Relaxed surfaces of NiFe3 (P63/mmc)

Miller indices refer to the conventional cell with roughly a = 5.1 Å, c = 4.1 Å. A slab's termination, or an adsorbate's site, needn't be the most stable one. Unless it was free, the lattice is the bulk crystal's, which may come from another functional.

A (0001) slab (18 Fe and 6 Ni atoms, net moment 56.4 μB), relaxed in r2SCAN:
24
Lattice="5.02 0 0 -2.51 4.3475 0 0 0 24.9433" pbc="T T F"
Fe 0 1.458 7.078
Fe -1.247 3.618 7.078
Fe 1.247 3.618 7.078
Ni 2.51 1.449 7.172
Fe 1.271 0.734 9.239
Fe 3.749 0.734 9.239
Ni 0 2.898 9.216
Fe 2.51 2.88 9.239
Ni 2.51 1.449 11.408
Fe 0 1.476 11.389
Fe -1.232 3.609 11.389
Fe 1.232 3.609 11.389
Ni 0 2.898 13.535
Fe 1.278 0.738 13.554
Fe 3.742 0.738 13.554
Fe 2.51 2.871 13.554
Ni 2.51 1.449 15.727
Fe 0 1.468 15.704
Fe -1.239 3.614 15.704
Fe 1.239 3.614 15.704
Ni 0 2.898 17.771
Fe 1.263 0.729 17.866
Fe 3.757 0.729 17.866
Fe 2.51 2.889 17.866

A (10-13) slab (48 Fe and 16 Ni atoms, net moment 150.7 μB), relaxed in r2SCAN:
64
Lattice="5.02 0 0 2.51 13.7396 0 0 0 24.8596" pbc="T T F"
Fe 3.773 10.755 7.306
Fe 6.267 10.755 7.306
Fe 5.02 2.741 7.644
Ni 2.51 2.423 7.729
Fe 5.02 8.599 7.835
Ni 2.51 8.691 7.869
Fe 1.246 0.48 8.205
Fe 3.774 0.48 8.205
Fe 1.27 6.579 8.409
Fe 3.75 6.579 8.409
Ni 2.51 12.197 8.855
Fe 5.02 12.231 8.941
Fe 2.51 4.441 9.056
Ni 5.02 4.585 9.144
Fe 3.78 10.094 9.586
Fe 6.261 10.094 9.586
Fe 1.229 2.436 9.859
Fe 3.791 2.436 9.859
Ni 5.02 7.919 10.236
Fe 2.51 8.034 10.214
Fe 5.02 0.283 10.533
Ni 2.51 0.364 10.527
Fe 1.268 5.878 10.889
Fe 3.752 5.878 10.889
Fe 3.76 11.984 11.211
Fe 6.28 11.984 11.211
Ni 2.51 3.793 11.63
Fe 5.02 3.9 11.638
Fe 5.02 9.804 11.878
Ni 2.51 9.917 11.87
Fe 1.249 1.765 12.323
Fe 3.771 1.765 12.323
Fe 3.759 7.799 12.536
Fe 6.281 7.799 12.536
Ni 2.51 13.386 12.99
Fe 5.02 13.499 12.982
Fe 2.51 5.663 13.222
Ni 5.02 5.77 13.229
Fe 3.76 11.318 13.649
Fe 6.28 11.318 13.649
Fe 1.242 3.685 13.97
Fe 3.778 3.685 13.97
Ni 5.02 9.2 14.333
Fe 2.51 9.28 14.327
Fe 5.02 1.53 14.645
Ni 2.51 1.644 14.623
Fe 3.739 7.127 15
Fe 6.301 7.127 15
Fe 3.78 13.209 15.274
Fe 6.261 13.209 15.274
Ni 2.51 4.979 15.715
Fe 5.02 5.122 15.804
Fe 5.02 11.072 15.918
Ni 2.51 11.106 16.005
Fe 1.24 2.984 16.451
Fe 3.78 2.984 16.451
Fe 3.756 9.083 16.654
Fe 6.284 9.083 16.654
Ni 5.02 0.872 16.99
Fe 2.51 0.965 17.024
Ni 5.02 7.14 17.13
Fe 2.51 6.822 17.216
Fe 3.773 12.548 17.553
Fe 6.267 12.548 17.553

A (10-12) slab (36 Fe and 12 Ni atoms, net moment 112.3 μB), relaxed in r2SCAN:
48
Lattice="5.02 0 0 0 9.7096 0 0 0 25.1291" pbc="T T F"
Ni 0 8.338 7.415
Fe 2.51 8.588 7.354
Fe 1.259 3.2 7.644
Fe 3.761 3.2 7.644
Fe 0 1.026 8.217
Fe 1.241 6.447 8.223
Fe 3.779 6.447 8.223
Ni 2.51 1.196 8.405
Ni 2.51 4.61 9.164
Fe 0 4.462 9.265
Fe 1.23 8.981 9.391
Fe 3.79 8.981 9.391
Fe 1.277 2.49 10.101
Fe 3.743 2.49 10.101
Ni 0 6.968 10.339
Fe 2.51 7.107 10.271
Ni 0 0.661 11.032
Fe 2.51 0.503 11.117
Fe 1.303 5.143 11.256
Fe 3.717 5.143 11.256
Fe 1.207 8.34 12.041
Fe 3.813 8.34 12.041
Fe 0 3.258 12.103
Ni 2.51 3.099 12.176
Fe 0 6.358 13.026
Ni 2.51 6.517 12.953
Fe 1.207 1.276 13.088
Fe 3.813 1.276 13.088
Fe 1.303 4.473 13.873
Fe 3.717 4.473 13.873
Fe 2.51 9.113 14.012
Ni 0 8.956 14.097
Ni 0 2.648 14.79
Fe 2.51 2.509 14.858
Fe 1.277 7.126 15.028
Fe 3.743 7.126 15.028
Fe 1.23 0.635 15.739
Fe 3.79 0.635 15.739
Fe 0 5.154 15.864
Ni 2.51 5.006 15.965
Ni 2.51 8.42 16.724
Fe 1.241 3.17 16.906
Fe 3.779 3.17 16.906
Fe 0 8.59 16.912
Fe 1.259 6.416 17.485
Fe 3.761 6.416 17.485
Ni 0 1.278 17.714
Fe 2.51 1.028 17.775
